Relaxed point defects in Bi2O3 (P-421c)

Each is one defect in a periodic cell, named by the atoms that it adds and removes. Nearby atoms may have rearranged, and its site needn't be the most stable one. Unless it was free, the lattice is the bulk crystal's, which may come from another functional.

One interstitial H atom (Bi24HO36, charge +1), loosely relaxed in r2SCAN:
61
Lattice="0 7.8509 5.637 7.8509 0 5.637 7.8509 7.8509 -5.637" pbc="T T T"
O 6.444 6.204 -2.538
O 8.987 9.463 -2.518
O 11.75 7.89 -2.29
H 8.065 9.431 -2.186
Bi 5.98 4.147 -1.467
Bi 9.8 11.64 -1.407
Bi 9.946 7.489 -1.256
Bi 5.786 8.038 -1.29
O 7.88 11.784 -0.541
O 10.48 5.561 -0.262
O 5.347 10.119 -0.249
O 2.206 2.523 0.262
O 5.602 5.331 0.282
O 10.194 10.425 0.301
O 3.897 7.853 0.52
O 11.82 7.859 0.532
Bi 4.128 1.91 1.421
Bi 7.657 5.805 1.356
Bi 8.081 9.879 1.361
Bi 7.691 13.679 1.397
Bi 3.715 5.951 1.454
Bi 11.664 5.964 1.496
Bi 4.14 9.738 1.475
Bi 12.03 9.737 1.517
Bi 11.625 13.809 1.465
O 7.857 3.918 2.299
O 7.85 11.762 2.3
O 6.146 1.451 2.53
O 9.555 6.402 2.531
O 6.21 9.216 2.507
O 1.657 6.373 2.596
O 14.11 9.333 2.691
O 9.572 14.138 2.656
O 6.453 6.16 3.089
O 9.272 9.501 3.092
O 3.93 7.836 3.33
O 11.785 7.846 3.34
Bi 9.77 3.721 4.143
Bi 5.96 4.16 4.144
Bi 5.832 0.177 4.217
Bi 9.755 11.538 4.163
Bi 13.817 11.969 4.195
Bi 2.041 7.649 4.282
Bi 9.877 7.613 4.266
Bi 5.826 8.046 4.267
O 7.865 3.962 5.072
O 7.871 11.787 5.116
O 5.313 10.109 5.33
O 2.501 5.575 5.393
O 10.37 5.573 5.356
O 5.583 2.308 5.567
O 5.606 5.428 5.83
O 10.111 10.37 5.939
O 13.514 13.227 5.914
O 3.891 7.853 6.157
Bi 7.882 2.176 6.731
Bi 7.645 5.868 6.969
Bi 8.073 9.888 6.977
O 7.762 3.956 7.858
O 6.354 6.217 8.649
O 9.236 9.496 8.736

One interstitial H atom (Bi24HO36, charge -1), loosely relaxed in r2SCAN:
61
Lattice="0 7.8509 5.637 7.8509 0 5.637 7.8509 7.8509 -5.637" pbc="T T T"
O 6.463 6.179 -2.541
O 9.26 9.593 -2.534
O 11.679 7.898 -2.365
Bi 5.975 4.146 -1.473
Bi 9.72 11.623 -1.46
Bi 9.822 7.727 -1.39
Bi 5.837 8.004 -1.345
Bi 13.622 7.98 -1.333
O 7.819 11.711 -0.522
O 10.316 5.612 -0.302
O 5.29 10.127 -0.312
O 2.257 2.313 0.117
O 5.582 5.325 0.282
O 10.199 10.446 0.273
O 3.891 7.836 0.502
O 11.681 7.891 0.531
Bi 0.141 2.071 1.328
Bi 7.72 13.639 1.321
Bi 4.151 1.866 1.438
Bi 7.629 5.785 1.358
Bi 11.569 5.955 1.391
Bi 4.149 9.726 1.445
Bi 8.135 9.856 1.37
Bi 3.693 5.976 1.519
Bi 12.016 9.74 1.514
Bi 11.533 13.829 1.498
O 7.835 3.897 2.289
O 7.914 11.7 2.359
O 1.641 6.493 2.548
O 6.249 9.231 2.484
O 9.468 14.385 2.52
O 6.165 1.447 2.582
O 9.539 6.348 2.567
O 14.049 9.205 2.577
O 6.429 6.125 3.099
O 9.36 9.454 3.085
O 4.013 7.843 3.267
O 11.804 7.768 3.342
Bi 9.741 3.69 4.138
Bi 13.82 11.994 4.11
Bi 5.95 4.076 4.216
Bi 5.865 8.039 4.237
Bi 9.747 11.558 4.194
Bi 9.911 7.578 4.285
Bi 2.061 7.752 4.318
O 7.872 3.963 5.099
O 7.852 11.783 5.131
O 10.349 5.522 5.426
O 5.389 10.096 5.352
O 5.548 2.239 5.544
O 2.3 5.634 5.513
O 13.42 13.354 5.729
O 5.538 5.281 5.927
O 10.1 10.382 5.949
O 4.047 7.816 6.141
Bi 7.648 5.868 6.98
Bi 8.008 9.859 6.983
O 7.846 4.022 7.969
O 6.385 6.22 8.661
O 9.218 9.522 8.698
H 7.865 7.852 11.225

One interstitial H atom (Bi24HO36, atomic moments summing to 0.8 μB), relaxed in r2SCAN:
61
Lattice="0 7.8509 5.637 7.8509 0 5.637 7.8509 7.8509 -5.637" pbc="T T T"
O 6.477 6.19 -2.539
O 9.262 9.561 -2.547
O 11.725 7.869 -2.325
Bi 5.967 4.144 -1.463
Bi 9.734 11.601 -1.464
Bi 9.845 7.688 -1.376
Bi 13.643 8.011 -1.356
Bi 5.828 8.033 -1.349
O 7.838 11.763 -0.526
O 10.338 5.611 -0.301
O 5.313 10.125 -0.298
O 2.251 2.375 0.175
O 5.576 5.329 0.278
O 10.17 10.405 0.26
O 3.904 7.847 0.51
O 11.743 7.869 0.516
Bi 0.175 2.054 1.346
Bi 7.682 13.648 1.338
Bi 4.142 1.879 1.436
Bi 7.625 5.797 1.364
Bi 11.562 5.957 1.416
Bi 8.112 9.86 1.36
Bi 3.693 5.972 1.489
Bi 4.156 9.736 1.452
Bi 12.016 9.737 1.484
Bi 11.537 13.816 1.475
O 7.839 3.904 2.299
O 7.879 11.733 2.314
O 9.529 6.4 2.544
O 1.641 6.489 2.542
O 6.227 9.207 2.492
O 9.489 14.375 2.498
O 6.177 1.415 2.558
O 14.051 9.239 2.561
O 6.432 6.142 3.108
O 9.309 9.487 3.095
O 3.968 7.849 3.316
O 11.797 7.798 3.334
Bi 13.818 11.996 4.139
Bi 9.736 3.694 4.154
Bi 5.954 4.092 4.194
Bi 9.75 11.558 4.198
Bi 9.9 7.604 4.276
Bi 2.048 7.704 4.294
Bi 5.852 8.045 4.255
O 7.859 3.924 5.113
O 7.85 11.769 5.124
O 2.37 5.621 5.448
O 10.328 5.55 5.412
O 5.372 10.101 5.353
O 5.485 2.222 5.466
H 0.004 7.834 5.621
O 13.448 13.298 5.809
O 5.557 5.285 5.925
O 10.112 10.401 5.956
O 3.964 7.831 6.142
Bi 7.637 5.843 6.975
Bi 8.038 9.87 6.987
O 7.861 3.977 7.942
O 6.412 6.202 8.695
O 9.236 9.515 8.728

One interstitial Ni atom (Bi24NiO36, charge +2), loosely relaxed in r2SCAN:
61
Lattice="0 7.8509 5.637 7.8509 0 5.637 7.8509 7.8509 -5.637" pbc="T T T"
O 6.583 6.51 -2.899
Ni 7.82 7.921 -2.891
O 9.074 9.335 -2.73
O 11.806 7.916 -2.369
Bi 5.961 4.107 -1.466
Bi 9.763 11.454 -1.524
Bi 10.052 7.682 -1.199
Bi 5.628 7.974 -1.172
O 7.872 11.571 -0.6
O 10.46 5.624 -0.321
O 5.247 10.037 -0.329
O 2.244 2.596 0.181
O 5.555 5.431 0.156
O 10.272 10.212 0.157
O 11.99 7.793 0.459
O 3.775 7.872 0.49
Bi 7.687 13.479 1.069
Bi 7.656 5.801 1.317
Bi 11.577 13.805 1.325
Bi 4.12 1.872 1.383
Bi 3.639 5.95 1.409
Bi 11.688 5.922 1.426
Bi 12.109 9.687 1.395
Bi 8.09 9.807 1.375
Bi 4.089 9.752 1.457
O 7.896 11.728 2.249
O 7.768 3.9 2.257
O 1.616 6.488 2.444
O 9.543 6.346 2.473
O 6.203 9.241 2.473
O 9.23 14.543 2.637
O 14.236 9.165 2.721
O 6.44 6.177 3.06
O 9.323 9.529 3.086
O 3.914 7.832 3.248
O 11.732 7.783 3.278
Bi 9.738 3.787 4.048
Bi 5.889 0.158 4.131
Bi 5.94 4.144 4.082
Bi 13.838 11.809 4.065
Bi 9.831 7.581 4.206
Bi 2.016 7.654 4.19
Bi 5.803 8.037 4.202
Bi 9.757 11.589 4.159
O 7.848 4.078 5.016
O 7.854 11.799 5.097
O 2.462 5.483 5.268
O 10.341 5.582 5.292
O 5.308 10.173 5.252
O 5.581 2.255 5.404
O 13.496 12.99 5.85
O 5.5 5.335 5.852
O 3.912 7.851 6.038
O 10.122 10.505 5.962
Bi 8.036 2.23 6.676
Bi 7.584 5.87 6.927
Bi 8.074 9.881 6.925
O 7.863 3.987 7.854
O 6.166 9.234 8.03
O 6.273 6.113 8.608
O 9.209 9.515 8.709

One interstitial Ni atom (Bi24NiO36, charge +4, atomic moments summing to 1.8 μB), loosely relaxed in r2SCAN:
61
Lattice="0 7.8509 5.637 7.8509 0 5.637 7.8509 7.8509 -5.637" pbc="T T T"
O 6.416 6.426 -2.894
Ni 7.676 7.83 -2.8
O 8.965 6.648 -2.673
O 8.925 9.168 -2.69
O 11.812 7.961 -2.38
Bi 5.957 4.147 -1.505
Bi 9.826 11.636 -1.468
Bi 10.134 7.872 -1.119
Bi 5.502 7.825 -1.012
O 7.903 11.608 -0.558
O 10.363 5.771 -0.278
O 5.25 10.009 -0.346
O 5.449 5.577 0.032
O 10.449 10.148 -0.013
O 2.232 2.504 0.167
O 12.003 7.811 0.458
O 3.723 7.902 0.503
Bi 7.619 13.421 1.057
Bi 4.193 1.892 1.345
Bi 7.691 5.819 1.344
Bi 12.177 9.688 1.41
Bi 8.088 9.791 1.43
Bi 3.583 5.973 1.46
Bi 11.653 5.963 1.461
Bi 4.099 9.795 1.47
O 7.839 3.921 2.299
O 7.811 11.714 2.278
O 6.211 1.441 2.427
O 6.236 9.127 2.388
O 9.529 6.425 2.465
O 1.593 6.467 2.557
O 14.249 9.067 2.563
O 6.441 6.113 3.084
O 9.337 9.602 3.14
O 3.933 7.831 3.244
O 11.707 7.747 3.313
Bi 6.003 4.095 4.042
Bi 9.783 3.794 4.088
Bi 13.851 11.743 4.099
Bi 9.781 7.638 4.221
Bi 2.062 7.728 4.243
Bi 5.827 8.008 4.195
Bi 9.722 11.709 4.197
O 7.878 4.013 5.044
O 7.817 11.855 5.142
O 5.333 10.177 5.212
O 2.45 5.486 5.389
O 10.173 5.612 5.414
O 5.815 2.221 5.543
O 5.553 5.313 5.795
O 13.482 12.993 5.815
O 4.022 7.838 6.047
O 10.158 10.662 6.015
Bi 7.993 2.283 6.687
Bi 7.648 5.873 6.884
Bi 8.142 9.92 6.929
Bi 3.927 5.949 7.01
O 7.877 4.011 7.88
O 6.117 6.135 8.43
O 9.328 9.541 8.684
Bi 5.932 7.944 9.701

One interstitial Ni atom (Bi24NiO36, charge +1, atomic moments summing to 1 μB), loosely relaxed in r2SCAN:
61
Lattice="0 7.8509 5.637 7.8509 0 5.637 7.8509 7.8509 -5.637" pbc="T T T"
O 6.479 6.154 -2.581
O 9.407 9.521 -2.591
O 11.803 7.71 -2.257
Bi 5.83 8.033 -1.38
Bi 9.755 11.587 -1.427
Bi 9.881 7.608 -1.342
Bi 13.691 7.994 -1.307
O 7.848 11.704 -0.505
O 10.352 5.589 -0.294
O 5.327 10.094 -0.344
Ni 3.937 3.915 0.009
O 2.372 2.627 0.154
O 5.497 5.213 0.2
O 10.146 10.405 0.333
O 11.759 7.842 0.512
O 3.96 7.911 0.526
Bi 7.69 13.658 1.304
Bi 0.285 2.055 1.363
Bi 7.516 5.807 1.36
Bi 11.567 5.939 1.437
Bi 4.155 9.818 1.424
Bi 8.133 9.858 1.391
Bi 12.029 9.722 1.465
Bi 11.506 13.765 1.486
Bi 3.734 6.119 1.645
Bi 4.102 1.734 1.667
O 7.667 3.911 2.292
O 8.002 11.782 2.282
O 6.152 1.311 2.547
O 9.456 6.359 2.549
O 14.123 9.208 2.505
O 9.489 14.355 2.51
O 1.685 6.536 2.559
O 6.22 9.432 2.643
O 6.314 6.274 3.08
O 9.301 9.445 3.149
O 11.797 7.79 3.309
O 3.892 8.023 3.369
Bi 9.576 3.743 4.002
Bi 6.109 11.954 3.992
Bi 5.874 4.157 4.24
Bi 9.804 11.524 4.212
Bi 13.833 11.972 4.153
Bi 9.915 7.568 4.268
Bi 2.014 7.732 4.327
Bi 5.782 8.17 4.317
O 7.786 3.97 5.131
O 7.904 11.754 5.118
O 5.33 2.244 5.342
O 2.421 5.621 5.389
O 10.511 5.462 5.467
O 5.234 10.211 5.489
O 13.429 13.147 5.902
O 5.58 5.323 6.003
O 10.083 10.373 5.991
O 3.898 7.795 6.169
Bi 7.65 5.82 7.015
Bi 7.971 9.889 6.965
O 7.915 3.932 7.958
O 9.125 9.549 8.75
O 6.531 6.177 8.796

One interstitial Ni atom (Bi24NiO36, charge +3, atomic moments summing to 1 μB), loosely relaxed in r2SCAN:
61
Lattice="0 7.8509 5.637 7.8509 0 5.637 7.8509 7.8509 -5.637" pbc="T T T"
O 6.534 6.532 -2.914
O 9.103 6.751 -2.93
Ni 7.783 7.938 -2.836
O 9.057 9.331 -2.708
O 11.812 7.942 -2.361
Bi 5.958 4.086 -1.466
Bi 9.766 11.502 -1.539
Bi 10.116 7.782 -1.122
Bi 5.532 7.903 -1.107
O 7.881 11.582 -0.596
O 10.455 5.664 -0.335
O 5.247 9.998 -0.334
O 5.522 5.45 0.128
O 10.335 10.152 0.064
O 2.278 2.628 0.182
O 11.995 7.795 0.464
O 3.734 7.874 0.492
Bi 7.638 13.453 1.044
Bi 7.65 5.795 1.308
Bi 4.161 1.865 1.385
Bi 3.606 5.942 1.408
Bi 11.66 5.921 1.428
Bi 12.103 9.713 1.353
Bi 8.058 9.809 1.393
Bi 4.078 9.759 1.461
O 7.779 3.896 2.259
O 7.867 11.74 2.254
O 9.532 6.361 2.451
O 1.603 6.466 2.478
O 6.211 9.229 2.473
O 14.286 9.145 2.76
O 6.449 6.152 3.066
O 9.33 9.559 3.076
O 3.924 7.821 3.236
O 11.7 7.782 3.278
Bi 9.756 3.81 4.036
Bi 5.91 0.137 4.12
Bi 5.965 4.121 4.056
Bi 13.838 11.769 4.067
Bi 9.787 7.598 4.188
Bi 2.032 7.676 4.188
Bi 5.808 8.016 4.204
Bi 9.757 11.623 4.163
O 7.863 4.053 5.014
O 7.851 11.808 5.105
O 2.457 5.471 5.297
O 10.293 5.605 5.294
O 5.348 10.154 5.261
O 5.632 2.227 5.408
O 5.511 5.302 5.839
O 13.481 12.941 5.859
O 3.937 7.844 6.037
O 10.137 10.552 5.969
Bi 8.088 2.267 6.635
Bi 3.785 5.935 6.946
Bi 7.588 5.875 6.928
Bi 8.1 9.885 6.913
O 7.886 3.984 7.846
O 6.196 9.212 8.027
O 6.233 6.083 8.584
O 9.267 9.52 8.686
